Relaxed structures from a DFT study of an adatom of Ni on free-standing monolayer 2H-MoSe2

They can include metastable forms and reference structures, such as a clean host or a free molecule. Learned potentials proposed many of the starting structures, and made any amorphous part.

A slab (Mo36NiSe72, charge +2, net moment 2 μB), relaxed in r2SCAN+rVV10:
109
Lattice="19.822 0 0 -9.911 17.1663 0 0 0 19" pbc="T T F"
Se 0.001 1.89 7.29
Se 3.299 1.9 7.275
Se 6.606 1.906 7.26
Se 9.908 1.903 7.256
Se 13.209 1.904 7.268
Se 16.518 1.898 7.285
Se -1.652 4.76 7.266
Se 1.655 4.765 7.263
Se 4.955 4.763 7.261
Se 8.254 4.767 7.256
Se 11.562 4.767 7.255
Se 14.866 4.765 7.256
Se -3.301 7.631 7.258
Se 0.005 7.628 7.261
Se 3.306 7.633 7.264
Se 6.611 7.63 7.27
Se 9.906 7.626 7.268
Se 13.211 7.63 7.256
Se -4.962 10.493 7.267
Se -1.65 10.495 7.261
Se 1.668 10.5 7.271
Se 4.974 10.498 7.296
Se 8.255 10.49 7.293
Se 11.554 10.494 7.284
Se -6.622 13.36 7.29
Se -3.305 13.355 7.263
Se 0.005 13.352 7.264
Se 3.32 13.363 7.296
Se 9.894 13.357 7.349
Se -8.265 16.209 7.306
Se -4.964 16.212 7.275
Se -1.657 16.214 7.261
Se 1.655 16.215 7.27
Se 4.953 16.209 7.293
Se 8.255 16.195 7.349
Se 6.63 13.365 7.355
Mo 3.308 0.002 8.949
Mo 6.605 0.003 8.924
Mo 9.907 0.001 8.922
Mo 13.208 0.005 8.942
Mo -1.65 2.862 8.939
Mo 1.654 2.867 8.934
Mo 4.957 2.857 8.924
Mo 8.26 2.861 8.917
Mo 11.553 2.864 8.918
Mo 14.857 2.868 8.927
Mo 0.001 5.72 8.922
Mo 3.307 5.723 8.921
Mo 6.606 5.718 8.922
Mo 9.908 5.712 8.918
Mo 13.216 5.722 8.915
Mo 16.514 5.723 8.918
Mo -1.647 8.585 8.917
Mo 1.654 8.586 8.924
Mo 4.957 8.57 8.934
Mo 8.261 8.575 8.942
Mo 11.564 8.572 8.927
Mo 14.865 8.578 8.918
Mo -6.606 11.444 8.939
Mo -3.304 11.446 8.922
Mo 0.004 11.444 8.924
Mo 3.312 11.448 8.946
Mo -4.949 14.304 8.934
Mo -1.649 14.307 8.921
Mo 1.641 14.312 8.934
Mo 0.015 0.003 8.979
Mo 16.484 0.008 8.968
Mo 6.629 11.423 8.978
Mo 9.901 11.41 8.968
Mo -8.248 14.316 8.979
Mo 4.948 14.334 8.978
Mo 8.266 14.309 9.015
Se 0.012 1.94 10.607
Se 3.311 1.92 10.595
Se 6.613 1.91 10.582
Se 9.906 1.908 10.58
Se 13.198 1.924 10.587
Se 16.499 1.943 10.6
Se -1.656 4.781 10.584
Se 1.656 4.78 10.585
Se 4.956 4.765 10.581
Se 8.257 4.763 10.58
Se 11.564 4.769 10.576
Se 14.861 4.777 10.581
Se -3.3 7.631 10.576
Se 0 7.629 10.579
Se 3.297 7.623 10.586
Se 6.605 7.611 10.592
Se 9.918 7.606 10.587
Se 13.22 7.62 10.581
Se 8.264 10.449 10.63
Se -4.946 10.481 10.584
Se -1.652 10.49 10.579
Se 1.648 10.488 10.59
Se 4.944 10.459 10.606
Se 11.584 10.455 10.601
Se -6.573 13.345 10.607
Se -3.291 13.35 10.585
Se -0.008 13.348 10.586
Se 3.271 13.357 10.606
Se -8.236 16.226 10.631
Se -4.94 16.212 10.595
Se -1.655 16.214 10.581
Se 1.635 16.22 10.592
Se 4.923 16.237 10.631
Se 6.521 13.302 10.689
Se 10.007 13.27 10.675
Se 8.237 16.336 10.675
Ni 8.289 14.322 11.745

A slab (Mo36NiSe72, charge +2, net moment 2 μB), relaxed in r2SCAN+rVV10:
109
Lattice="19.822 0 0 -9.911 17.1663 0 0 0 19" pbc="T T F"
Se 6.603 1.902 7.695
Se 9.917 1.902 7.696
Se 4.951 4.766 7.698
Se 8.26 4.763 7.677
Se 11.569 4.766 7.698
Se -3.299 7.609 7.738
Se -0.003 7.609 7.738
Se 3.297 7.628 7.696
Se 6.604 7.633 7.677
Se 9.917 7.633 7.677
Se 13.223 7.628 7.696
Se -4.95 10.493 7.707
Se -1.651 10.482 7.712
Se 1.648 10.493 7.707
Se 4.954 10.498 7.696
Se 8.26 10.497 7.698
Se 11.566 10.498 7.696
Se -6.622 13.366 7.738
Se -3.31 13.356 7.712
Se 0.008 13.356 7.712
Se 3.32 13.366 7.738
Se -4.974 16.22 7.738
Se -1.651 16.208 7.707
Se 1.673 16.22 7.738
Se 3.29 1.899 7.754
Se 13.23 1.899 7.754
Se -1.651 4.731 7.808
Se 1.637 4.761 7.754
Se 14.883 4.761 7.754
Se 6.607 13.369 7.754
Se 9.913 13.369 7.754
Se -8.291 16.232 7.807
Se 4.989 16.232 7.808
Se -0.026 1.892 7.946
Se 16.546 1.892 7.946
Se 8.26 16.244 7.946
Mo 8.26 2.861 9.347
Mo 6.616 5.727 9.339
Mo 9.904 5.727 9.339
Mo 4.956 8.584 9.347
Mo 8.26 8.574 9.339
Mo 11.565 8.584 9.347
Mo 6.617 0.005 9.37
Mo 9.903 0.005 9.37
Mo 1.713 2.896 9.449
Mo 4.974 2.864 9.372
Mo 11.546 2.864 9.372
Mo 14.807 2.896 9.449
Mo -3.302 5.727 9.433
Mo 0 5.727 9.433
Mo 3.316 5.737 9.372
Mo 13.204 5.737 9.372
Mo -1.651 8.587 9.386
Mo 1.661 8.588 9.37
Mo 14.859 8.588 9.37
Mo -3.299 11.447 9.369
Mo -0.003 11.447 9.369
Mo 3.305 11.435 9.37
Mo 6.602 11.428 9.372
Mo 9.918 11.427 9.372
Mo 13.215 11.435 9.37
Mo 8.26 14.236 9.449
Mo -8.253 14.304 9.433
Mo -4.952 14.304 9.386
Mo -1.651 14.301 9.369
Mo 1.65 14.304 9.386
Mo 4.952 14.304 9.433
Mo -6.603 17.164 9.433
Mo 3.301 17.164 9.433
Mo -1.651 2.943 9.596
Mo -9.84 17.126 9.596
Mo 6.538 17.126 9.596
Se 6.63 1.915 11.024
Se 9.89 1.915 11.023
Se 4.985 4.786 11.016
Se 8.26 4.773 11.001
Se 11.535 4.786 11.016
Se 3.322 7.645 11.024
Se 6.612 7.628 11.001
Se 9.908 7.628 11
Se 13.198 7.645 11.024
Se -4.951 10.493 11.028
Se -1.651 10.5 11.035
Se 1.649 10.493 11.028
Se 4.952 10.468 11.024
Se 8.26 10.457 11.017
Se 11.568 10.468 11.024
Se -3.295 13.348 11.035
Se -0.007 13.348 11.035
Se -1.651 16.209 11.028
Se 3.387 1.92 11.077
Se 13.133 1.92 11.077
Se 1.705 4.834 11.077
Se 14.815 4.834 11.077
Se -3.317 7.667 11.052
Se 0.015 7.667 11.052
Se -6.581 13.322 11.052
Se 3.28 13.322 11.052
Se 6.577 13.274 11.077
Se 9.943 13.274 11.077
Se -4.916 16.207 11.052
Se 1.614 16.207 11.052
Se -1.651 4.87 11.164
Se -8.17 16.162 11.164
Se 4.869 16.162 11.163
Ni 18.171 0.954 11.323
Se 0.236 2.044 11.284
Se 16.284 2.044 11.284
Se 8.26 15.942 11.284

A slab (Mo36NiSe72, charge +2), relaxed in r2SCAN+rVV10:
109
Lattice="19.822 0 0 -9.911 17.1663 0 0 0 19" pbc="T T F"
Se 6.607 1.901 7.714
Se 9.911 1.901 7.714
Se 4.95 4.764 7.717
Se 8.259 4.768 7.696
Se 11.569 4.764 7.717
Se 3.299 7.632 7.714
Se 6.607 7.629 7.696
Se 9.912 7.629 7.696
Se 13.22 7.631 7.714
Se -4.955 10.49 7.725
Se -1.652 10.486 7.729
Se 1.652 10.49 7.725
Se 4.951 10.493 7.714
Se 8.259 10.497 7.717
Se 11.568 10.493 7.714
Se -3.307 13.353 7.729
Se 0.004 13.353 7.729
Se -1.652 16.212 7.725
Se 3.293 1.903 7.772
Se 13.226 1.903 7.772
Se -1.652 4.742 7.814
Se 1.643 4.76 7.772
Se 14.875 4.76 7.772
Se -3.298 7.608 7.757
Se -0.006 7.608 7.756
Se -6.623 13.367 7.756
Se 3.319 13.367 7.756
Se 6.61 13.363 7.772
Se 9.909 13.362 7.772
Se -8.281 16.225 7.814
Se -4.977 16.218 7.756
Se 1.673 16.218 7.756
Se 4.978 16.225 7.814
Se -0.031 1.888 7.96
Se 16.55 1.889 7.96
Se 8.259 16.248 7.96
Mo 3.304 0.003 9.448
Mo 6.613 0.004 9.387
Mo 9.906 0.004 9.387
Mo 13.215 0.003 9.448
Mo 4.98 2.862 9.39
Mo 8.259 2.865 9.366
Mo 11.539 2.862 9.39
Mo 0.003 5.72 9.448
Mo 3.317 5.741 9.39
Mo 6.612 5.724 9.359
Mo 9.907 5.724 9.359
Mo 13.201 5.741 9.391
Mo 16.516 5.719 9.448
Mo -1.652 8.592 9.404
Mo 1.659 8.585 9.387
Mo 4.96 8.58 9.366
Mo 8.259 8.578 9.359
Mo 11.559 8.58 9.366
Mo 14.86 8.585 9.388
Mo -3.304 11.443 9.386
Mo 0.001 11.443 9.386
Mo 3.305 11.437 9.387
Mo 6.597 11.422 9.39
Mo 9.922 11.422 9.39
Mo 13.213 11.437 9.387
Mo -4.947 14.3 9.403
Mo -1.652 14.305 9.386
Mo 1.644 14.3 9.404
Mo 4.959 14.303 9.448
Mo 11.56 14.303 9.448
Mo 1.703 2.89 9.465
Mo 14.815 2.89 9.465
Mo 8.259 14.246 9.465
Mo -1.652 2.968 9.606
Mo -9.818 17.112 9.606
Mo 6.515 17.112 9.605
Se 6.634 1.913 11.043
Se 9.885 1.913 11.043
Se 4.983 4.783 11.036
Se 8.259 4.776 11.02
Se 11.536 4.783 11.036
Se 3.323 7.648 11.043
Se 6.615 7.625 11.02
Se 9.904 7.624 11.02
Se 13.196 7.648 11.043
Se -4.955 10.49 11.046
Se 1.652 10.49 11.046
Se 4.948 10.464 11.043
Se 8.259 10.459 11.036
Se 11.57 10.464 11.043
Se -1.652 16.212 11.046
Se 3.387 1.923 11.093
Se 13.132 1.923 11.093
Se 1.708 4.831 11.093
Se 14.811 4.832 11.093
Se -3.315 7.664 11.067
Se 0.012 7.664 11.067
Se -1.652 10.503 11.053
Se -6.583 13.324 11.067
Se -3.292 13.344 11.053
Se -0.011 13.344 11.053
Se 3.28 13.324 11.067
Se 6.58 13.271 11.093
Se 9.938 13.271 11.093
Se -4.92 16.205 11.067
Se 1.616 16.204 11.067
Se -1.652 4.879 11.184
Se -8.162 16.156 11.183
Se 4.859 16.156 11.183
Ni 18.17 0.953 11.304
Se 0.225 2.037 11.291
Se 16.293 2.037 11.291
Se 8.26 15.952 11.291

A slab (Mo36NiSe72), relaxed in r2SCAN+rVV10:
109
Lattice="19.822 0 0 -9.911 17.1663 0 0 0 19" pbc="T T F"
Se 9.913 1.908 7.348
Se 8.26 4.767 7.348
Se 11.563 4.768 7.348
Se -3.304 7.63 7.347
Se 3.304 7.629 7.347
Se 6.609 7.628 7.348
Se 9.911 7.628 7.348
Se 13.213 7.629 7.348
Se -4.956 10.491 7.348
Se -1.652 10.491 7.348
Se 1.651 10.49 7.347
Se 4.955 10.49 7.347
Se 0.001 13.352 7.348
Se -1.651 16.212 7.348
Se 1.653 16.213 7.347
Se 0.001 1.888 7.409
Se 3.303 1.905 7.37
Se 6.605 1.908 7.354
Se 13.219 1.909 7.354
Se 16.521 1.906 7.37
Se -1.651 4.763 7.359
Se 1.652 4.761 7.36
Se 4.956 4.764 7.354
Se 14.867 4.765 7.354
Se 0 7.625 7.351
Se 8.262 10.491 7.353
Se 11.559 10.492 7.354
Se -6.612 13.354 7.36
Se -3.307 13.354 7.352
Se 3.307 13.353 7.351
Se 6.613 13.354 7.359
Se 9.911 13.353 7.37
Se -8.275 16.22 7.409
Se -4.961 16.215 7.361
Se 4.963 16.215 7.36
Se 8.276 16.221 7.409
Mo 3.32 0.01 9.035
Mo 6.615 -0.001 9.009
Mo 9.912 -0.001 9.004
Mo 13.209 0 9.009
Mo 16.504 0.011 9.034
Mo 1.671 2.869 9.034
Mo 4.96 2.861 9.02
Mo 8.262 2.861 9.007
Mo 11.563 2.862 9.007
Mo 14.865 2.863 9.02
Mo 18.153 2.87 9.035
Mo -3.307 5.729 9.009
Mo 0.001 5.723 9.015
Mo 3.307 5.727 9.009
Mo 6.61 5.722 9.006
Mo 9.912 5.721 9.006
Mo 13.213 5.723 9.007
Mo -4.955 8.583 9.004
Mo -1.652 8.584 9.005
Mo 1.652 8.584 9.005
Mo 4.956 8.582 9.004
Mo 8.259 8.58 9.006
Mo 11.562 8.581 9.007
Mo -6.605 11.438 9.009
Mo -3.303 11.444 9.006
Mo 0 11.444 9.004
Mo 3.303 11.443 9.005
Mo 6.604 11.437 9.008
Mo 9.91 11.44 9.02
Mo -4.954 14.303 9.016
Mo -1.65 14.305 9.006
Mo 1.652 14.305 9.005
Mo 4.955 14.304 9.015
Mo 8.261 14.285 9.034
Mo 11.561 14.284 9.035
Mo 0 -0.001 9.071
Se 3.318 1.914 10.691
Se 6.617 1.907 10.669
Se 9.913 1.907 10.663
Se 13.208 1.908 10.668
Se 16.506 1.915 10.691
Se -1.663 4.792 10.675
Se 1.663 4.791 10.675
Se 4.961 4.775 10.668
Se 8.261 4.768 10.664
Se 11.562 4.769 10.664
Se 14.862 4.776 10.668
Se -3.305 7.636 10.664
Se 0 7.635 10.665
Se 3.306 7.635 10.663
Se 6.607 7.628 10.662
Se 9.911 7.627 10.664
Se 13.215 7.63 10.663
Se -4.952 10.486 10.664
Se -1.651 10.491 10.662
Se 1.651 10.491 10.662
Se 4.951 10.485 10.663
Se 8.255 10.481 10.668
Se 11.566 10.482 10.669
Se -6.593 13.33 10.676
Se -3.298 13.348 10.666
Se 3.299 13.348 10.665
Se 6.593 13.329 10.675
Se 9.911 13.335 10.691
Se 0.001 13.35 10.662
Se -4.929 16.21 10.676
Se -1.645 16.211 10.664
Se 1.647 16.211 10.664
Se 4.931 16.21 10.674
Se 0 2.018 10.755
Se -8.165 16.156 10.754
Se 8.164 16.156 10.754
Ni -0.001 0 11.653

A slab (Mo36NiSe72), relaxed in r2SCAN+rVV10:
109
Lattice="19.822 0 0 -9.911 17.1663 0 0 0 19" pbc="T T F"
Se 3.292 1.898 7.643
Se 6.604 1.899 7.594
Se 9.916 1.899 7.595
Se 13.229 1.897 7.644
Se 1.638 4.761 7.644
Se 4.948 4.763 7.592
Se 8.26 4.764 7.575
Se 11.572 4.763 7.592
Se 14.882 4.761 7.644
Se -3.295 7.611 7.629
Se -0.007 7.612 7.629
Se 3.295 7.63 7.594
Se 6.605 7.631 7.575
Se 9.915 7.631 7.576
Se 13.224 7.63 7.594
Se -4.952 10.492 7.605
Se -1.651 10.485 7.611
Se 1.649 10.492 7.605
Se 4.951 10.498 7.595
Se 8.26 10.5 7.592
Se 11.568 10.498 7.594
Se -6.617 13.367 7.629
Se -3.307 13.354 7.611
Se 0.005 13.354 7.611
Se 3.316 13.367 7.629
Se 6.606 13.368 7.644
Se 9.914 13.368 7.645
Se -4.974 16.214 7.629
Se -1.651 16.209 7.605
Se 1.672 16.214 7.629
Se -1.651 4.729 7.701
Se -8.292 16.232 7.701
Se 4.991 16.232 7.703
Se -0.024 1.892 7.79
Se 16.544 1.893 7.79
Se 8.26 16.241 7.789
Mo 8.26 2.861 9.241
Mo 6.611 5.723 9.233
Mo 9.909 5.723 9.233
Mo 4.956 8.582 9.241
Mo 8.26 8.58 9.233
Mo 11.563 8.583 9.241
Mo 6.611 -0.001 9.264
Mo 9.908 -0.001 9.265
Mo 1.693 2.883 9.325
Mo 4.972 2.864 9.263
Mo 11.548 2.864 9.263
Mo 14.827 2.884 9.326
Mo -3.305 5.731 9.318
Mo 0.003 5.731 9.317
Mo 3.315 5.733 9.263
Mo 13.205 5.734 9.263
Mo -4.956 8.586 9.264
Mo -1.651 8.587 9.279
Mo 1.653 8.586 9.264
Mo -6.605 11.441 9.264
Mo -3.302 11.445 9.265
Mo 0 11.444 9.265
Mo 3.302 11.442 9.265
Mo 6.604 11.429 9.263
Mo 9.917 11.428 9.263
Mo -8.25 14.298 9.318
Mo -4.951 14.302 9.279
Mo -1.651 14.304 9.265
Mo 1.649 14.303 9.28
Mo 4.949 14.297 9.318
Mo 8.259 14.259 9.326
Mo -6.597 17.164 9.317
Mo 3.295 17.164 9.318
Mo -1.651 2.889 9.445
Mo -9.886 17.152 9.444
Mo 6.586 17.153 9.445
Se 6.627 1.913 10.913
Se 9.893 1.913 10.913
Se 4.978 4.781 10.908
Se 8.26 4.774 10.891
Se 11.542 4.781 10.908
Se 3.318 7.642 10.913
Se 6.613 7.626 10.891
Se 9.907 7.626 10.891
Se 13.201 7.642 10.913
Se -3.311 7.658 10.944
Se 0.009 7.658 10.944
Se -4.954 10.491 10.921
Se -1.651 10.499 10.927
Se 1.652 10.49 10.921
Se 4.952 10.471 10.912
Se 8.26 10.465 10.908
Se 11.568 10.471 10.913
Se -6.585 13.329 10.944
Se -3.295 13.347 10.927
Se -0.007 13.347 10.927
Se 3.284 13.329 10.944
Se -4.926 16.205 10.944
Se -1.651 16.212 10.921
Se 1.623 16.205 10.945
Se 3.37 1.919 10.957
Se 13.15 1.919 10.958
Se -1.651 4.834 11.021
Se 1.695 4.819 10.957
Se 14.824 4.82 10.957
Se 6.585 13.288 10.958
Se 9.935 13.289 10.957
Se -8.202 16.18 11.021
Se 4.901 16.18 11.02
Se 0.197 2.02 11.151
Se 16.325 2.021 11.151
Se 8.26 15.987 11.152
Ni 18.172 0.954 11.425

A slab (Mo36NiSe72, charge +1, net moment 1 μB), relaxed in r2SCAN+rVV10:
109
Lattice="19.822 0 0 -9.911 17.1663 0 0 0 19" pbc="T T F"
Se 0.003 1.898 7.295
Se 3.308 1.903 7.279
Se 6.612 1.906 7.27
Se 9.915 1.905 7.273
Se 13.217 1.899 7.288
Se 16.517 1.893 7.302
Se -1.653 4.76 7.279
Se 1.653 4.767 7.268
Se 4.959 4.766 7.267
Se 8.263 4.765 7.269
Se 11.564 4.765 7.274
Se 14.866 4.765 7.276
Se -3.308 7.631 7.273
Se -0.001 7.63 7.269
Se 3.305 7.63 7.268
Se 6.613 7.628 7.279
Se 9.91 7.629 7.283
Se 13.211 7.632 7.277
Se -4.97 10.499 7.285
Se -1.655 10.494 7.273
Se 1.659 10.496 7.278
Se 4.965 10.493 7.294
Se 8.263 10.488 7.303
Se 11.545 10.5 7.306
Se -6.624 13.363 7.306
Se -3.307 13.355 7.277
Se 0.003 13.355 7.276
Se 3.315 13.361 7.301
Se -8.255 16.211 7.304
Se -4.955 16.215 7.283
Se -1.648 16.215 7.274
Se 1.66 16.215 7.287
Se 4.964 16.208 7.317
Se 6.624 13.359 7.357
Se 9.889 13.364 7.365
Se 8.26 16.195 7.359
Mo 6.613 0.004 8.933
Mo 9.912 0.002 8.936
Mo -1.65 2.86 8.949
Mo 1.661 2.869 8.936
Mo 4.962 2.862 8.929
Mo 8.262 2.86 8.929
Mo 11.562 2.86 8.936
Mo 14.862 2.866 8.945
Mo -3.305 5.723 8.932
Mo 0.002 5.723 8.928
Mo 3.305 5.721 8.925
Mo 6.61 5.716 8.929
Mo 9.911 5.716 8.933
Mo 13.214 5.722 8.933
Mo -1.653 8.584 8.928
Mo 1.653 8.582 8.928
Mo 4.954 8.571 8.936
Mo 11.562 8.575 8.944
Mo 14.863 8.584 8.935
Mo -3.306 11.448 8.935
Mo -0.001 11.446 8.932
Mo 3.306 11.444 8.948
Mo -4.948 14.31 8.944
Mo -1.652 14.307 8.933
Mo 1.646 14.307 8.944
Mo 0.033 0.008 8.975
Mo 3.312 0.005 8.952
Mo 13.213 0.001 8.96
Mo 16.505 0.007 8.989
Mo 8.259 8.573 8.952
Mo 6.617 11.412 8.974
Mo 9.89 11.423 8.986
Mo 13.206 11.449 8.956
Mo -8.252 14.335 8.986
Mo 4.943 14.314 8.987
Mo 8.254 14.308 9.024
Se 0.022 1.942 10.609
Se 3.318 1.923 10.596
Se 6.613 1.911 10.589
Se 9.908 1.909 10.592
Se 13.206 1.919 10.604
Se 16.506 1.941 10.616
Se -1.649 4.779 10.593
Se 1.657 4.779 10.588
Se 4.957 4.768 10.585
Se 8.259 4.762 10.589
Se 11.563 4.767 10.592
Se 14.864 4.779 10.594
Se -3.302 7.632 10.589
Se -0.001 7.63 10.585
Se 3.297 7.62 10.588
Se 6.601 7.61 10.596
Se 9.915 7.61 10.6
Se 13.22 7.623 10.595
Se -4.951 10.488 10.598
Se -1.653 10.489 10.588
Se 1.644 10.484 10.592
Se 4.937 10.456 10.608
Se 8.253 10.451 10.636
Se 11.574 10.462 10.616
Se -0.009 13.349 10.594
Se 3.269 13.345 10.615
Se -6.577 13.357 10.615
Se -3.295 13.352 10.596
Se -8.227 16.237 10.637
Se -4.937 16.219 10.601
Se -1.65 16.214 10.592
Se 1.638 16.215 10.604
Se 4.936 16.223 10.639
Se 6.513 13.271 10.68
Se 10.002 13.299 10.702
Se 8.282 16.336 10.682
Ni 8.232 14.321 11.733

A slab (Mo36NiSe72, charge +1, net moment 1 μB), relaxed in r2SCAN+rVV10:
109
Lattice="19.822 0 0 -9.911 17.1663 0 0 0 19" pbc="T T F"
Se 6.605 1.901 7.699
Se 9.915 1.901 7.699
Se 4.95 4.764 7.7
Se 8.26 4.765 7.679
Se 11.57 4.764 7.7
Se -3.297 7.608 7.74
Se -0.005 7.608 7.74
Se 3.298 7.63 7.699
Se 6.606 7.63 7.679
Se 9.914 7.63 7.68
Se 13.222 7.63 7.699
Se -4.953 10.491 7.71
Se -1.651 10.484 7.715
Se 1.651 10.491 7.71
Se 4.952 10.496 7.699
Se 8.26 10.497 7.7
Se 11.567 10.496 7.699
Se -6.622 13.367 7.74
Se -3.309 13.354 7.715
Se 0.006 13.354 7.715
Se 3.32 13.367 7.74
Se -4.976 16.218 7.74
Se -1.651 16.21 7.71
Se 1.674 16.218 7.74
Se 3.291 1.9 7.757
Se 13.229 1.9 7.757
Se -1.651 4.733 7.811
Se 1.64 4.76 7.757
Se 14.88 4.76 7.757
Se 6.609 13.366 7.757
Se 9.911 13.366 7.757
Se -8.289 16.23 7.811
Se 4.987 16.23 7.811
Se -0.027 1.891 7.946
Se 16.546 1.891 7.946
Se 8.26 16.244 7.946
Mo 8.26 2.863 9.347
Mo 6.613 5.724 9.34
Mo 9.907 5.724 9.34
Mo 4.958 8.581 9.348
Mo 8.26 8.577 9.34
Mo 11.561 8.581 9.347
Mo 3.31 -0.001 9.433
Mo 6.613 0.003 9.371
Mo 9.906 0.003 9.371
Mo 13.21 -0.001 9.434
Mo 1.71 2.893 9.45
Mo 4.977 2.864 9.372
Mo 11.543 2.864 9.373
Mo -3.306 5.727 9.434
Mo 0.003 5.727 9.434
Mo 3.317 5.738 9.373
Mo 13.202 5.738 9.373
Mo -1.651 8.587 9.387
Mo 1.658 8.586 9.371
Mo 14.862 8.586 9.371
Mo -3.302 11.444 9.37
Mo 0 11.444 9.37
Mo 3.304 11.438 9.371
Mo 6.601 11.424 9.373
Mo 9.919 11.424 9.373
Mo 13.215 11.438 9.371
Mo -8.255 14.3 9.433
Mo -4.951 14.302 9.387
Mo -1.651 14.304 9.37
Mo 1.649 14.303 9.387
Mo 4.953 14.3 9.434
Mo 14.81 2.893 9.45
Mo 8.26 14.239 9.45
Mo -1.651 2.942 9.595
Mo -9.84 17.125 9.594
Mo 6.538 17.125 9.594
Se 6.632 1.914 11.022
Se 9.888 1.914 11.022
Se 4.984 4.784 11.017
Se 8.26 4.775 10.999
Se 11.536 4.784 11.017
Se 3.322 7.646 11.022
Se 6.614 7.625 10.999
Se 9.905 7.625 10.999
Se 13.197 7.646 11.022
Se -4.954 10.491 11.028
Se -1.651 10.501 11.034
Se 1.652 10.491 11.028
Se 4.95 10.466 11.022
Se 8.26 10.458 11.017
Se 11.569 10.466 11.022
Se -3.294 13.346 11.034
Se -0.008 13.346 11.034
Se -1.651 16.211 11.028
Se 3.388 1.922 11.076
Se 13.132 1.922 11.076
Se 1.707 4.833 11.076
Se 14.813 4.833 11.076
Se -3.315 7.665 11.052
Se 0.013 7.665 11.052
Se -6.582 13.323 11.052
Se 3.279 13.323 11.052
Se 6.579 13.271 11.076
Se 9.941 13.271 11.076
Se -4.918 16.205 11.052
Se 1.615 16.205 11.052
Se -1.651 4.871 11.161
Se -8.17 16.161 11.16
Se 4.868 16.161 11.16
Ni 18.171 0.953 11.321
Se 0.234 2.042 11.284
Se 16.286 2.042 11.284
Se 8.26 15.942 11.284

A slab (Mo36NiSe72, charge +1, net moment 1 μB), relaxed in HSE06:
109
Lattice="19.6876 0 0 -9.8438 17.05 0 0 0 19" pbc="T T F"
Se 0.003 1.887 7.218
Se 3.284 1.891 7.205
Se 6.565 1.894 7.195
Se 9.846 1.893 7.197
Se 13.126 1.888 7.21
Se 16.404 1.883 7.223
Se -1.642 4.728 7.203
Se 1.642 4.735 7.195
Se 4.925 4.734 7.194
Se 8.205 4.734 7.195
Se 11.484 4.733 7.198
Se 14.764 4.734 7.199
Se -3.285 7.578 7.197
Se 0 7.578 7.194
Se 3.283 7.577 7.195
Se 6.567 7.577 7.205
Se 9.842 7.577 7.207
Se 13.122 7.579 7.2
Se -4.933 10.426 7.207
Se -1.643 10.422 7.197
Se 1.647 10.424 7.203
Se 4.93 10.42 7.218
Se 8.206 10.418 7.23
Se 11.471 10.425 7.226
Se -6.574 13.27 7.226
Se -3.284 13.264 7.2
Se 0.002 13.264 7.199
Se 3.29 13.269 7.223
Se -8.201 16.101 7.23
Se -4.923 16.105 7.207
Se -1.638 16.105 7.198
Se 1.647 16.105 7.21
Se 4.927 16.1 7.237
Se 6.576 13.268 7.281
Se 9.826 13.271 7.285
Se 8.204 16.088 7.281
Mo 4.927 2.843 8.848
Mo 8.205 2.841 8.847
Mo -3.283 5.684 8.849
Mo 0.001 5.684 8.847
Mo 3.283 5.682 8.844
Mo 6.564 5.678 8.848
Mo 13.124 5.683 8.849
Mo -1.642 8.526 8.845
Mo 1.641 8.524 8.846
Mo -0.001 11.368 8.849
Mo -1.641 14.21 8.849
Mo 0.027 0.011 8.892
Mo 3.289 0.005 8.869
Mo 6.567 0.003 8.85
Mo 9.843 0.002 8.852
Mo 13.122 0.002 8.874
Mo 16.389 0.009 8.9
Mo -1.64 2.841 8.866
Mo 1.648 2.849 8.855
Mo 11.482 2.841 8.852
Mo 14.761 2.848 8.86
Mo 9.844 5.678 8.85
Mo 4.919 8.515 8.855
Mo 8.203 8.516 8.869
Mo 11.485 8.517 8.86
Mo 14.763 8.525 8.851
Mo 6.566 11.337 8.892
Mo 9.832 11.344 8.9
Mo -3.283 11.369 8.85
Mo 3.282 11.366 8.865
Mo 13.12 11.37 8.871
Mo -8.189 14.229 8.9
Mo -4.914 14.212 8.86
Mo 1.633 14.21 8.86
Mo 4.905 14.218 8.9
Mo 8.2 14.21 8.944
Se 0.018 1.928 10.52
Se 3.294 1.909 10.507
Se 6.567 1.897 10.5
Se 9.841 1.896 10.502
Se 13.116 1.907 10.513
Se 16.394 1.928 10.524
Se -1.639 4.747 10.503
Se 1.645 4.747 10.5
Se 4.923 4.736 10.497
Se 8.203 4.731 10.5
Se 11.484 4.735 10.501
Se 14.763 4.747 10.504
Se -3.28 7.579 10.498
Se -0.002 7.579 10.496
Se 3.274 7.569 10.5
Se 6.556 7.56 10.507
Se 9.848 7.56 10.51
Se 13.131 7.57 10.505
Se -4.915 10.416 10.507
Se -1.641 10.418 10.498
Se 1.632 10.413 10.503
Se 4.902 10.387 10.52
Se 8.199 10.383 10.542
Se 11.5 10.391 10.525
Se -6.53 13.262 10.525
Se -3.272 13.26 10.504
Se -0.01 13.258 10.504
Se 3.246 13.255 10.524
Se -8.174 16.125 10.542
Se -4.904 16.108 10.51
Se -1.64 16.104 10.501
Se 1.626 16.105 10.512
Se 4.9 16.116 10.544
Se 6.477 13.196 10.569
Se 9.922 13.216 10.578
Se 8.216 16.209 10.569
Ni 8.173 14.226 11.806
